Relaxed structures: MgSbSe2Br

In MgSbSe2Br, every Sb atom was replaced by P, As or Bi. Each began in the structure of MgSbSe2Br, and the atoms and the lattice relaxed within its symmetry.

MgSbSe2Br (C2/m), relaxed in PBEsol (VASP):
{"group": "C2/m", "cell": {"a": 12.982, "b": 3.943, "c": 9.921, "beta": 90.88}, "sites": [["Br", "4i", 0.1281, 0.5, 0.5744], ["Mg", "2a", 0, 0, 0], ["Mg", "2c", 0, 0, 0.5], ["Sb", "4i", 0.2157, 0.5, 0.1922], ["Se", "4i", 0.0773, 0, 0.2471], ["Se", "4i", 0.1394, 0.5, 0.9449]]}

MgPSe2Br (C2/m), relaxed in PBEsol (VASP):
{"group": "C2/m", "cell": {"a": 12.892, "b": 3.71, "c": 9.839, "beta": 90.19}, "sites": [["Br", "4i", 0.1213, 0.5, 0.4052], ["Mg", "2a", 0, 0, 0], ["Mg", "2c", 0, 0, 0.5], ["P", "4i", 0.2032, 0.5, 0.8356], ["Se", "4i", 0.0905, 0, 0.7604], ["Se", "4i", 0.1463, 0.5, 0.0573]]}

MgAsSe2Br (C2/m), relaxed in PBEsol (VASP):
{"group": "C2/m", "cell": {"a": 12.921, "b": 3.8, "c": 9.852, "beta": 90.54}, "sites": [["As", "4i", 0.2085, 0.5, 0.1734], ["Br", "4i", 0.1235, 0.5, 0.5893], ["Mg", "2a", 0, 0, 0], ["Mg", "2c", 0, 0, 0.5], ["Se", "4i", 0.0867, 0, 0.2433], ["Se", "4i", 0.1431, 0.5, 0.9411]]}

MgBiSe2Br (C2/m), relaxed in PBEsol (VASP):
{"group": "C2/m", "cell": {"a": 13.011, "b": 4.013, "c": 9.887, "beta": 90.88}, "sites": [["Bi", "4i", 0.2194, 0.5, 0.1992], ["Br", "4i", 0.1309, 0.5, 0.5693], ["Mg", "2a", 0, 0, 0], ["Mg", "2c", 0, 0, 0.5], ["Se", "4i", 0.0744, 0, 0.2494], ["Se", "4i", 0.1373, 0.5, 0.9437]]}

MgAsSe2Br (C2/m), held on the lattice of MgSbSe2Br, relaxed in r2SCAN (VASP):
{"group": "C2/m", "cell": {"a": 13.233, "b": 3.951, "c": 10.153, "beta": 90.17}, "sites": [["As", "4i", 0.1997, 0.5, 0.1677], ["Br", "4i", 0.1182, 0.5, 0.5832], ["Mg", "2a", 0, 0, 0], ["Mg", "2c", 0, 0, 0.5], ["Se", "4i", 0.086, 0, 0.2392], ["Se", "4i", 0.1389, 0.5, 0.9448]]}

MgAsSe2Br (C2/m), held on the lattice of MgSbSe2Br, relaxed in PBEsol (VASP):
{"group": "C2/m", "cell": {"a": 12.982, "b": 3.943, "c": 9.921, "beta": 90.88}, "sites": [["As", "4i", 0.2086, 0.5, 0.1701], ["Br", "4i", 0.1192, 0.5, 0.5908], ["Mg", "2a", 0, 0, 0], ["Mg", "2c", 0, 0, 0.5], ["Se", "4i", 0.0908, 0, 0.2409], ["Se", "4i", 0.1421, 0.5, 0.9401]]}
